Relaxed structures: Fd-3m Si(100) on P63mc GaN(11-20)

2 cells of Si(100) on 1 of GaN(11-20), with [010] along [0001]; the film is strained by +1.5% and −4.6% in the plane and +1.5% along its normal. The learned potential PET-MAD placed the film on the substrate, for up to three pairs of terminations. DFT then relaxed up to 6 Å on each side of the interface, with the rest of the substrate held and the rest of the film rigid, and the same atoms of each slab alone.

The strained slab of Fd-3m Si(100) alone (H4Si34), relaxed in r2SCAN+rVV10:
38
Lattice="5.1828 0 0 0 5.512 0 0 0 38.4" pbc="T T F"
Si 0.671 1.866 7.465
Si 2.187 3.498 8.174
Si 1.561 0.131 8.851
Si 4.248 2.729 8.968
Si 3.006 1.27 10.326
Si 0.324 4.177 10.303
Si 1.678 2.735 11.647
Si 4.274 5.495 11.768
Si 0.376 1.367 13.084
Si 2.967 4.123 13.084
Si 4.263 2.745 14.462
Si 1.671 5.502 14.462
Si 2.967 1.367 15.841
Si 0.376 4.123 15.841
Si 1.671 2.745 17.219
Si 4.263 5.502 17.219
Si 0.376 1.367 18.597
Si 2.967 4.123 18.597
Si 4.263 2.745 19.975
Si 1.671 5.502 19.975
Si 2.967 1.367 21.354
Si 0.376 4.123 21.354
Si 1.671 2.745 22.732
Si 4.263 5.502 22.732
Si 0.376 1.367 24.11
Si 2.967 4.123 24.11
Si 4.263 2.748 25.483
Si 1.672 5.504 25.483
Si 2.984 1.356 26.859
Si 0.393 4.112 26.859
Si 1.69 2.733 28.232
Si 4.281 5.489 28.232
Si 0.157 1.578 29.543
Si 2.748 4.334 29.543
H 4.256 2.564 29.77
H 1.665 5.32 29.77
H 0.592 1.226 30.917
H 3.183 3.982 30.917
